Relaxed structures from a DFT study of these cases:
- an O vacancy near the interface of amorphous Al2O3 on amorphous InGaZn4O7
- an O vacancy with added 2 H near the interface of amorphous Al2O3 on amorphous InGaZn4O7

They can include metastable forms and reference structures, such as a clean host or a free molecule. Learned potentials proposed many of the starting structures, and made any amorphous part.

A periodic cell (Al52Ga11H2In11O154Zn44, charge +1, net moment 1 μB), relaxed in r2SCAN:
274
Lattice="11 0 0 0 11 0 0 0 25.5228" pbc="T T T"
Al 3.641 1.322 0.043
Zn 3.527 4.325 0.078
Zn 0.567 1.3 0.23
O 5.498 3.88 0.197
O 8.583 7.72 0.176
Al 10.699 4.528 0.349
Zn 5.11 8.629 0.417
Ga 6.666 0.476 0.534
Zn 2.236 6.991 0.466
Zn 10.527 7.878 0.458
O 7.038 9.709 0.583
In 7.586 5.796 0.719
O 3.23 8.844 0.814
Zn 8.616 2.306 1.431
O 2.984 5.559 1.439
O 6.021 7.18 1.438
O 3.932 1.882 1.692
O 10.416 1.54 1.818
O 6.872 1.363 2.125
O 7.739 3.97 2.079
O 10.853 4.432 2.137
O 0.894 7.589 2.08
In 7.756 8.436 2.137
In 5.687 3.179 2.29
Zn 4.459 6.497 2.374
Zn 1.338 5.658 2.584
O 8.697 6.579 2.563
Zn 2.376 8.905 2.656
Zn 10.719 10.88 2.776
O 9.553 9.343 2.947
O 1.674 10.683 3.021
Ga 3.05 0.956 3.054
Zn 0.315 2.747 3.178
O 4.861 4.861 3.32
Zn 10.498 7.669 3.511
In 8.925 4.801 3.649
O 3.813 7.9 3.607
O 6.966 9.601 3.643
Zn 6.323 0.614 3.849
O 2.144 2.418 3.813
O 4.407 10.969 3.801
O 5.448 2.485 4.401
O 1.935 5.475 4.447
Zn 5.257 8.989 4.417
Ga 8.664 10.035 4.589
O 10.169 3.351 4.707
In 3.404 3.849 4.659
O 10.295 0.179 4.765
Zn 5.727 5.776 4.802
O 0.944 8.407 4.808
O 9.934 6.34 5.028
Zn 2.606 7.3 5.046
Zn 1.053 10.364 5.17
O 7.688 0.462 5.343
O 7.546 5.032 5.275
O 6.343 7.411 5.522
Zn 4.348 0.583 5.677
In 0.343 4.846 5.734
O 8.906 8.678 5.815
Zn 9.424 1.618 5.852
Ga 8.118 6.899 5.888
O 2.481 0.297 6.15
In 6.443 3.28 6.15
O 4.641 4.685 6.07
O 5.107 9.809 6.196
In 10.764 8.012 6.544
O 1.816 3.614 6.639
O 3.268 7.801 6.785
Zn 1.502 1.69 6.935
Zn 6.7 10.792 6.907
O 5.449 1.486 7.069
O 8.187 2.487 7.123
Zn 5.333 8.161 7.166
O 0.56 6.224 7.417
O 0.769 9.575 7.413
Zn 2.822 9.665 7.375
O 10.707 1.528 7.557
O 8.657 6.895 7.724
Zn 4.649 5.127 7.935
O 6.211 4.05 8.224
Zn 2.337 6.878 8.153
Zn 4.191 1.252 8.521
Zn 9.673 2.901 8.463
Ga 1.893 3.895 8.483
O 5.536 6.796 8.487
O 6.831 9.654 8.464
Zn 10.991 10.879 8.582
Zn 6.922 2.285 8.675
Zn 7.239 5.697 8.723
Zn 10.199 5.781 8.828
O 2.569 2.227 8.913
O 3.821 10.381 8.904
O 3.052 5.205 9.044
O 8.757 4.537 9.205
In 8.396 8.486 9.212
O 0.348 4.054 9.444
O 2.211 7.918 9.727
O 9.52 10.194 9.756
O 5.653 1.398 9.913
Zn 5.695 10.27 9.998
O 8.512 2.097 10.077
O 1.117 0.083 10.206
O 10.197 7.194 10.199
Zn 5.483 7.388 10.31
O 7.446 7.083 10.467
In 2.799 9.73 10.655
Ga 8.481 0.406 10.789
Ga 0.873 7.442 10.835
In 2.044 1.828 10.93
Ga 8.318 3.819 10.857
Zn 3.416 5.212 10.979
O 4.707 8.954 11.182
Ga 5.44 2.457 11.364
O 6.566 3.928 11.351
Zn 0.262 4.441 11.4
Zn 10.831 10.25 11.439
O 7.118 10.398 11.374
O 3.728 3.293 11.534
O 1.571 5.926 11.79
O 4.784 6.267 11.813
Zn 8.836 6.892 11.849
O 3.23 0.418 11.922
O 9.428 4.883 11.886
O 1.026 8.862 11.995
O 0.586 2.683 12.197
O 9.595 0.45 12.271
Zn 6.191 5.31 12.699
Zn 4.78 7.999 12.884
O 5.574 1.577 13.049
O 9.197 8.451 12.954
Zn 7.685 9.625 13.024
Ga 9.982 1.989 13.246
O 8.239 2.69 13.336
Al 4.023 0.701 13.437
Zn 4.133 3.569 13.524
Al 1.976 6.329 13.51
O 7.698 6.05 13.724
Zn 10.926 8.598 13.705
Zn 8.929 4.615 13.818
O 3.077 7.671 13.781
H 5.414 4.509 13.959
O 2.548 4.72 14.014
Zn 1.439 2.57 14.062
O 6.316 8.426 14.109
O 3.237 2.008 14.306
O 4.199 10.161 14.324
Ga 6.961 1.847 14.413
O 10.496 3.772 14.413
O 0.517 6.815 14.377
O 0.077 1.231 14.468
O 1.2 9.707 14.728
O 7.146 10.823 14.675
Al 2.827 9.059 14.862
Al 7.399 7.264 15.035
Al 5.711 9.793 15.293
O 5.739 2.778 15.6
Al 0.331 10.971 15.6
Al 2.719 4.54 15.739
O 8.142 1.737 15.98
O 9.729 10.226 16
Al 10.787 3.823 16.109
O 6.358 6.333 16.129
Al 0.519 6.698 16.131
O 8.817 7.602 16.107
Al 8.178 0.032 16.159
O 1.532 3.323 16.227
Al 6.055 4.561 16.154
O 4.306 4.754 16.401
O 2.124 6.035 16.399
O 3.216 8.689 16.491
O 5.363 0.094 16.616
O 10.382 5.473 16.69
O 6.36 8.841 16.675
O 7.739 4.27 16.788
O 1.013 0.606 17.008
Al 5.099 1.777 16.989
Al 9.741 8.777 17.033
O 0.428 8.184 17.087
O 10.05 2.927 17.341
Al 1.698 2.061 17.545
Al 8.191 2.629 17.515
Al 8.804 5.477 17.581
Al 3.449 6.057 17.683
O 3.469 1.696 17.832
Al 6.311 7.347 17.755
Al 2.092 8.678 17.814
O 7.724 10.811 17.855
Al 6.06 10.136 18.023
H 3.645 3.791 18.103
O 6.261 2.539 18.15
O 3.02 4.455 18.402
O 5.034 6.292 18.47
O 7.741 6.545 18.522
O 2.557 7.207 18.68
O 9.572 9.376 18.7
O 2.323 10.089 18.832
O 5.788 8.689 19.034
O 8.856 1.841 19.053
O 1.169 2.779 19.078
O 9.214 4.558 19.121
Al 3.423 0.449 19.234
Al 10.289 3.026 19.168
Al 8.979 0.071 19.265
O 5.189 0.177 19.341
Al 5.867 3.024 19.784
Al 2.481 3.989 20.041
O 6.515 4.632 20.14
O 1.092 5.319 20.106
O 0.8 8.414 20.148
Al 10.076 8.486 20.106
Al 8.185 5.6 20.166
Al 5.226 5.836 20.178
O 10.727 0.241 20.28
O 4.063 2.935 20.263
Al 2.007 6.972 20.376
Al 1.263 10.16 20.411
O 9.342 6.986 20.453
Al 5.007 8.571 20.611
O 7.823 10.711 20.591
O 2.536 0.423 20.795
O 3.614 5.474 20.75
Al 6.189 0.255 20.91
O 10.485 3.041 20.997
O 3.309 8.282 21.036
O 6.126 2 21.196
O 5.873 7.109 21.216
Al 0.402 4.469 21.465
Al 10.775 1.419 21.687
O 9.598 9.156 21.68
O 5.335 9.913 21.67
O 2.069 3.793 21.921
Al 4.533 2.504 21.956
O 8.394 5.539 22.027
O 1.843 6.618 22.182
Al 9.059 7.283 22.204
Al 8.465 10.434 22.271
O 1.016 10.045 22.366
O 9.269 1.095 22.543
Al 2.414 0.28 22.588
Al 3.303 5.311 22.572
O 4.074 1.051 22.793
Al 2.991 8.027 22.809
O 1.133 1.594 22.904
O 4.741 4.022 22.86
O 6.879 0.254 23.014
O 10.727 4.834 23.035
O 7.658 7.942 22.999
Al 6.01 7.19 23.121
O 4.242 6.781 23.209
O 10.466 7.471 23.296
O 7.542 3.346 23.419
Al 8.896 4.593 23.401
Al 10.674 9.284 23.394
Al 5.113 10.488 23.424
O 3.296 9.794 23.515
Al 7.925 1.626 23.564
Al 1.657 3.208 23.743
Al 0.834 6.331 23.712
O 9.019 9.915 23.927
Al 6.053 4.195 24.066
O 2.267 5.001 24.062
O 5.781 8.817 24.123
O 6.614 5.842 24.207
O 1.968 7.816 24.28
Al 7.741 8.866 24.578
O 3.07 2.687 24.688
Al 2.15 9.549 25.04
O 5.069 0.364 25.114
O 0.425 3.118 25.089
O 0.334 9.508 25.105
O 9.068 4.68 25.176
O 8.03 1.452 25.288
O 2.192 0.307 25.484
O 0.357 6.104 25.457

A periodic cell (Al52Ga11H2In11O154Zn44), relaxed in r2SCAN:
274
Lattice="11 0 0 0 11 0 0 0 25.5228" pbc="T T T"
O 2.187 0.333 0.013
Al 3.628 1.362 0.07
Zn 3.583 4.411 0.063
Zn 0.552 1.321 0.223
O 5.536 3.911 0.184
O 8.555 7.751 0.182
Al 10.689 4.577 0.373
Zn 2.241 6.989 0.407
Zn 10.511 7.907 0.438
Zn 5.087 8.644 0.411
Ga 6.653 0.51 0.532
O 7.009 9.74 0.604
In 7.555 5.815 0.682
O 3.208 8.851 0.808
Zn 8.618 2.317 1.442
O 2.99 5.607 1.451
O 6.009 7.202 1.45
O 3.953 1.892 1.723
O 10.415 1.558 1.844
O 6.877 1.379 2.135
O 7.749 3.991 2.077
O 0.871 7.608 2.078
In 7.742 8.452 2.14
O 10.848 4.473 2.161
In 5.691 3.2 2.294
Zn 4.456 6.523 2.398
Zn 1.349 5.703 2.586
O 8.697 6.601 2.57
Zn 2.346 8.91 2.645
Zn 10.711 10.894 2.813
O 9.531 9.36 2.967
O 1.661 10.69 3.026
Ga 3.037 0.958 3.057
Zn 0.324 2.772 3.178
O 4.851 4.877 3.334
Zn 10.47 7.67 3.507
In 8.928 4.817 3.649
O 3.784 7.917 3.618
O 6.948 9.595 3.664
O 2.15 2.438 3.81
O 4.404 10.981 3.796
Zn 6.312 0.628 3.855
O 5.473 2.51 4.397
O 1.938 5.473 4.445
Zn 5.241 8.981 4.426
Ga 8.641 10.017 4.621
O 10.178 3.362 4.71
In 3.408 3.849 4.687
O 10.268 0.166 4.794
Zn 5.721 5.756 4.837
O 0.905 8.364 4.812
O 9.935 6.307 5.037
Zn 2.591 7.308 5.064
Zn 0.995 10.308 5.241
O 7.546 5.013 5.277
O 7.667 0.456 5.357
O 6.343 7.397 5.538
Zn 4.303 0.572 5.668
In 0.359 4.831 5.74
O 8.896 8.645 5.835
Zn 9.414 1.606 5.896
Ga 8.105 6.852 5.912
O 2.452 0.266 6.125
O 4.647 4.663 6.105
In 6.442 3.249 6.198
O 5.038 9.789 6.19
O 1.839 3.611 6.614
In 10.746 7.937 6.576
O 3.253 7.759 6.806
Zn 6.627 10.828 6.9
O 5.395 1.482 7.025
Zn 1.536 1.676 6.957
O 8.189 2.485 7.16
Zn 5.343 8.171 7.204
O 0.782 9.531 7.349
O 0.558 6.164 7.426
Zn 2.861 9.647 7.376
O 10.712 1.537 7.525
O 8.715 6.833 7.722
Zn 4.683 5.138 7.984
O 6.239 4.045 8.242
Zn 2.348 6.812 8.183
O 6.715 9.63 8.398
Zn 9.705 2.871 8.541
Ga 1.982 3.851 8.483
O 5.591 6.788 8.491
Zn 0.033 10.872 8.504
Zn 4.261 1.226 8.57
O 2.548 2.113 8.769
Zn 7.006 2.367 8.829
Zn 7.288 5.594 8.904
Zn 10.217 5.713 8.927
O 3.829 10.348 8.925
O 3.091 5.16 9.078
In 8.281 8.476 9.071
O 0.41 3.993 9.407
O 8.799 4.441 9.406
O 9.501 10.096 9.537
O 2.325 7.766 9.799
O 5.701 1.382 9.94
O 8.603 1.995 10.072
Zn 5.685 10.26 10.06
O 1.123 10.97 10.123
O 10.403 7.153 10.219
Zn 5.472 7.355 10.325
O 7.49 7.065 10.373
Ga 8.552 0.293 10.726
In 2.812 9.624 10.676
In 2.129 1.693 10.848
Ga 1.067 7.228 10.99
Zn 10.78 9.796 11.121
Ga 8.451 3.631 11.175
Zn 3.475 5.079 11.182
O 4.737 8.913 11.234
O 3.655 3.164 11.263
O 7.221 10.241 11.281
Ga 5.386 2.459 11.429
O 6.633 3.863 11.397
Zn 0.386 4.389 11.358
Zn 8.901 6.939 11.693
O 4.88 6.22 11.801
O 9.614 4.961 11.886
O 3.147 0.263 11.963
O 1.677 5.769 12.01
O 1.142 8.77 11.991
O 9.813 0.155 12.07
O 0.75 2.642 12.142
O 9.327 8.538 12.711
O 8.66 2.496 12.803
Zn 6.293 5.256 12.774
Ga 10.306 1.68 12.866
Zn 4.731 7.866 12.946
O 5.395 1.589 13.043
Zn 7.736 9.613 13.04
Al 3.994 0.553 13.453
O 7.844 6.21 13.593
Zn 10.985 8.659 13.634
H 5.112 4.561 13.72
Zn 9.658 5.512 13.766
O 2.985 7.557 13.845
Al 1.96 6.114 13.925
Zn 1.628 2.667 14.112
Zn 4.543 3.108 14.149
O 6.289 8.345 14.111
O 2.53 4.448 14.226
O 0.195 6.691 14.236
O 0.132 1.367 14.431
O 4.204 10.007 14.366
O 3.199 1.677 14.51
Ga 8.229 3.062 14.532
H 7.035 4.024 14.53
O 9.929 3.874 14.723
O 7.255 10.608 14.658
O 1.224 9.674 14.783
Al 2.847 8.939 14.93
Al 7.516 7.319 14.967
Al 5.789 9.784 15.259
Al 0.367 0.049 15.535
O 9.043 7.801 15.857
Al 8.136 0.178 16.027
O 8.038 1.897 15.955
O 4.298 5.645 16.013
O 1.806 6.132 16.01
O 9.739 10.432 15.981
O 5.021 3.23 16.082
Al 2.782 4.584 16.064
Al 0.166 6.81 16.072
O 1.416 3.328 16.246
O 6.749 6.398 16.239
Al 10.726 3.896 16.264
Al 5.879 4.831 16.337
O 5.376 0.158 16.58
O 3.19 8.435 16.583
O 6.369 8.889 16.714
O 10.214 5.537 16.826
O 0.959 0.6 17.013
Al 9.718 8.979 16.987
Al 4.957 1.796 17.094
O 7.471 4.217 17.129
O 0.351 8.278 17.073
O 9.892 2.984 17.423
Al 3.502 6.506 17.403
Al 1.669 2.052 17.503
Al 8.021 2.559 17.659
Al 8.671 5.366 17.731
Al 6.432 7.45 17.808
Al 1.949 8.686 17.839
O 7.747 10.96 17.784
O 3.358 1.601 17.898
O 3.026 4.702 17.881
Al 6.081 10.22 17.996
O 6.226 2.336 18.283
O 5.06 6.449 18.4
O 7.791 6.611 18.627
O 2.461 7.227 18.647
O 9.493 9.411 18.705
O 2.234 10.082 18.837
O 1.155 2.912 18.962
O 5.918 8.782 19.083
Al 3.344 0.405 19.238
O 8.825 1.875 19.182
Al 10.244 3.062 19.216
O 5.097 0.131 19.343
Al 8.94 0.11 19.28
O 9.196 4.575 19.285
Al 2.518 4.173 19.469
Al 5.763 3.097 19.782
O 3.959 3.118 20.116
O 6.465 4.695 20.127
O 1.157 5.283 20.085
Al 5.202 5.933 20.098
Al 10.029 8.506 20.106
O 0.757 8.415 20.161
O 10.699 0.239 20.292
Al 8.166 5.646 20.262
Al 2.042 6.962 20.353
Al 1.215 10.155 20.431
O 9.344 7.008 20.528
O 3.577 5.595 20.645
Al 5.027 8.655 20.605
O 7.75 10.775 20.597
O 2.477 0.441 20.805
Al 6.102 0.342 20.879
O 10.597 3.005 21.013
O 3.303 8.35 21.009
O 5.9 2.06 21.198
O 5.859 7.165 21.205
Al 0.612 4.366 21.462
Al 10.77 1.394 21.72
O 9.553 9.201 21.69
O 5.298 9.991 21.694
Al 4.233 2.645 21.878
O 2.227 3.747 22.08
O 8.364 5.584 22.109
O 1.835 6.635 22.162
Al 9.04 7.323 22.247
Al 8.401 10.471 22.27
O 0.973 10.078 22.38
O 9.241 1.118 22.549
Al 3.3 5.344 22.534
Al 2.372 0.32 22.604
O 3.969 1.156 22.809
O 4.729 4.099 22.828
Al 2.972 8.079 22.78
O 6.846 0.315 23.044
O 1.089 1.606 22.985
O 10.801 4.819 22.988
O 7.625 7.988 23.012
Al 5.977 7.236 23.108
O 4.215 6.841 23.178
O 10.448 7.505 23.326
O 7.567 3.383 23.413
Al 8.976 4.579 23.379
Al 10.632 9.327 23.403
Al 5.078 10.574 23.422
O 3.267 9.851 23.52
Al 7.908 1.661 23.575
Al 0.831 6.358 23.691
Al 1.663 3.261 23.812
O 8.979 9.952 23.938
Al 6.054 4.23 24.013
O 2.288 5.097 24.111
O 5.751 8.872 24.129
O 6.538 5.898 24.228
O 1.941 7.872 24.254
Al 7.699 8.905 24.586
O 3.051 2.753 24.78
Al 2.131 9.584 25.042
O 5.053 0.418 25.119
O 0.409 3.159 25.136
O 0.309 9.558 25.114
O 9.079 4.726 25.157
O 8.027 1.486 25.301
O 0.345 6.142 25.451

A periodic cell (Al52Ga11H2In11O154Zn44), relaxed in r2SCAN:
274
Lattice="11 0 0 0 11 0 0 0 25.5228" pbc="T T T"
O 2.188 0.329 0.001
Al 3.631 1.355 0.07
Zn 3.585 4.406 0.058
Zn 0.564 1.328 0.232
O 5.54 3.911 0.179
O 8.567 7.745 0.174
Al 10.7 4.574 0.365
Zn 2.242 6.991 0.41
Zn 10.521 7.904 0.441
Zn 5.095 8.633 0.392
Ga 6.65 0.501 0.532
O 7.012 9.73 0.588
In 7.565 5.804 0.675
O 3.217 8.851 0.801
Zn 8.616 2.304 1.443
O 2.994 5.605 1.446
O 6.011 7.192 1.434
O 3.958 1.876 1.724
O 10.419 1.556 1.841
O 6.871 1.369 2.135
O 7.757 3.982 2.076
O 0.879 7.606 2.083
In 7.746 8.443 2.127
O 10.859 4.47 2.153
In 5.696 3.2 2.296
Zn 4.461 6.522 2.399
Zn 1.359 5.698 2.594
O 8.693 6.591 2.563
Zn 2.363 8.909 2.646
Zn 10.721 10.888 2.804
O 9.538 9.356 2.944
O 1.669 10.686 3.022
Ga 3.043 0.956 3.073
Zn 0.323 2.772 3.182
O 4.853 4.876 3.336
Zn 10.478 7.675 3.52
O 3.792 7.914 3.628
O 6.945 9.589 3.643
In 8.932 4.817 3.656
O 2.151 2.437 3.813
O 4.394 10.988 3.842
Zn 6.293 0.632 3.869
O 5.483 2.52 4.399
O 1.946 5.473 4.455
Zn 5.266 8.959 4.451
Ga 8.633 10.02 4.593
O 10.179 3.359 4.714
In 3.408 3.844 4.699
O 10.263 0.164 4.781
Zn 5.718 5.753 4.842
O 0.907 8.364 4.834
O 9.949 6.298 5.036
Zn 2.597 7.313 5.082
Zn 0.978 10.302 5.247
O 7.55 5.026 5.285
O 7.661 0.446 5.351
O 6.324 7.391 5.567
Zn 4.284 0.519 5.731
In 0.369 4.822 5.752
O 8.899 8.635 5.78
Zn 9.401 1.585 5.901
Ga 8.096 6.868 5.911
O 4.639 4.671 6.113
O 2.425 0.229 6.161
In 6.432 3.248 6.201
O 5.094 9.777 6.208
O 1.837 3.592 6.632
In 10.724 7.924 6.587
O 3.245 7.768 6.835
Zn 6.65 10.836 6.927
Zn 1.507 1.654 6.984
O 5.379 1.477 7.065
O 8.16 2.452 7.156
Zn 5.322 8.179 7.254
O 0.566 6.161 7.433
O 0.727 9.516 7.401
Zn 2.78 9.626 7.438
O 10.681 1.499 7.546
O 8.737 6.898 7.721
Zn 4.682 5.14 7.998
O 6.242 4.055 8.229
Zn 2.347 6.791 8.207
Zn 9.675 2.871 8.512
Ga 1.994 3.821 8.512
O 5.597 6.79 8.538
O 6.752 9.67 8.456
Zn 4.226 1.215 8.618
Zn 10.998 10.854 8.578
O 2.495 2.062 8.781
Zn 6.933 2.345 8.82
Zn 7.298 5.639 8.857
Zn 10.255 5.705 8.941
O 3.842 10.314 8.93
O 3.097 5.146 9.096
In 8.327 8.513 9.118
O 8.789 4.477 9.321
O 0.407 3.981 9.41
O 9.499 10.135 9.668
O 2.34 7.757 9.822
O 5.645 1.417 10.002
O 8.552 2.04 10.049
Zn 5.701 10.283 10.095
O 1.132 10.925 10.174
O 10.419 7.095 10.28
O 7.536 7.1 10.409
Zn 5.535 7.297 10.407
In 2.843 9.612 10.688
Ga 8.578 0.381 10.815
In 2.034 1.672 10.891
Ga 1.078 7.255 11.024
Ga 8.38 3.661 11.068
O 3.566 3.138 11.18
Zn 3.494 5.078 11.239
O 4.778 8.883 11.262
O 6.592 3.904 11.35
Zn 0.397 4.385 11.364
Zn 10.779 9.949 11.353
O 7.178 10.412 11.38
Ga 5.304 2.542 11.465
Zn 8.953 6.913 11.744
O 9.573 4.841 11.849
O 3.282 0.3 11.904
O 4.948 6.174 11.93
O 1.697 5.766 12.017
O 1.193 8.797 12.027
O 9.832 0.425 12.14
O 0.696 2.653 12.177
O 9.408 8.655 12.62
O 8.346 2.47 12.923
H 4.897 3.952 12.948
Zn 6.307 5.134 12.943
Zn 7.711 9.481 12.947
Zn 4.732 7.853 12.969
O 5.563 1.443 13.1
Ga 10.146 1.978 13.14
Al 4.005 0.505 13.458
O 7.99 6.284 13.561
Zn 0.025 8.6 13.652
Zn 9.557 5.213 13.785
Al 1.914 6.094 13.936
O 3.003 7.512 13.862
Ga 7.159 1.663 14.043
Zn 1.541 2.647 14.107
O 0.143 6.662 14.149
O 6.4 8.398 14.118
Zn 4.23 3.271 14.166
O 2.546 4.435 14.249
O 0.168 1.214 14.428
O 3.166 1.649 14.423
O 10.412 3.671 14.386
O 4.225 9.961 14.376
H 6.561 4.518 14.51
O 7.251 10.759 14.576
O 1.246 9.588 14.863
Al 7.609 7.309 14.967
Al 2.866 8.868 14.964
Al 5.81 9.784 15.267
Al 0.375 10.974 15.57
O 7.828 1.846 15.82
O 5.034 3.162 15.947
O 1.721 6.12 15.942
O 9.149 7.747 15.857
O 4.295 5.604 16.001
Al 0.05 6.775 15.982
O 9.715 10.372 16
Al 8.155 0.148 16.097
Al 10.691 3.74 16.091
Al 2.7 4.617 16.1
Al 5.945 4.809 16.087
O 6.749 6.462 16.224
O 1.427 3.281 16.257
O 5.386 0.144 16.558
O 10.116 5.392 16.589
O 3.249 8.376 16.608
O 6.549 8.969 16.694
Al 4.934 1.804 17.046
O 7.445 4.211 17.037
Al 9.754 8.934 17.03
O 0.922 0.549 17.061
O 0.353 8.188 17.104
O 9.842 2.864 17.29
Al 3.59 6.488 17.435
Al 1.652 2.013 17.499
Al 7.97 2.554 17.545
Al 8.645 5.345 17.622
O 7.756 0.031 17.819
Al 6.477 7.467 17.788
Al 1.958 8.623 17.843
O 3.351 1.571 17.866
O 3.026 4.717 17.881
Al 6.111 10.259 18.014
O 6.194 2.348 18.222
O 5.101 6.493 18.421
O 7.848 6.618 18.568
O 2.496 7.188 18.652
O 9.483 9.426 18.709
O 2.264 10.044 18.816
O 1.133 2.912 18.929
O 5.935 8.8 19.045
Al 10.229 3.054 19.136
Al 3.358 0.381 19.215
O 8.792 1.919 19.151
O 9.241 4.588 19.166
O 5.115 0.144 19.339
Al 8.961 0.154 19.296
Al 2.515 4.167 19.459
Al 5.772 3.102 19.737
O 3.963 3.117 20.084
O 6.5 4.695 20.082
O 1.171 5.279 20.081
Al 5.233 5.93 20.097
O 0.767 8.412 20.133
Al 10.037 8.509 20.097
Al 8.217 5.631 20.194
O 10.698 0.252 20.27
Al 2.064 6.949 20.351
Al 1.224 10.149 20.407
O 9.362 7.004 20.502
O 3.605 5.589 20.642
Al 5.041 8.654 20.579
O 7.762 10.79 20.591
O 2.477 0.439 20.771
Al 6.117 0.357 20.896
O 10.58 3.013 20.964
O 3.319 8.345 20.997
O 5.912 2.081 21.166
O 5.881 7.175 21.189
Al 0.611 4.35 21.443
Al 10.769 1.414 21.696
O 9.56 9.2 21.675
O 5.31 9.986 21.675
Al 4.243 2.649 21.849
O 2.236 3.741 22.058
O 8.395 5.555 22.06
O 1.853 6.635 22.153
Al 9.052 7.299 22.225
Al 8.415 10.474 22.259
O 0.981 10.072 22.353
O 9.251 1.122 22.541
Al 3.314 5.339 22.522
Al 2.376 0.32 22.576
O 3.979 1.152 22.769
O 4.74 4.093 22.814
Al 2.989 8.075 22.77
O 6.847 0.325 23.013
O 1.094 1.61 22.952
O 10.816 4.803 22.977
O 7.647 7.964 23.007
Al 5.993 7.23 23.093
O 4.232 6.835 23.165
O 10.463 7.494 23.299
O 7.574 3.378 23.407
Al 8.983 4.572 23.362
Al 10.64 9.317 23.383
Al 5.081 10.569 23.406
O 3.273 9.852 23.503
Al 7.915 1.659 23.571
Al 0.846 6.351 23.681
Al 1.674 3.258 23.796
O 8.983 9.949 23.922
Al 6.059 4.223 24.006
O 2.3 5.088 24.096
O 5.765 8.869 24.108
O 6.558 5.887 24.208
O 1.96 7.865 24.245
Al 7.713 8.893 24.574
O 3.061 2.743 24.768
Al 2.138 9.579 25.03
O 5.056 0.417 25.101
O 0.423 3.157 25.126
O 9.091 4.723 25.143
O 0.316 9.544 25.093
O 8.024 1.475 25.296
O 0.356 6.141 25.44
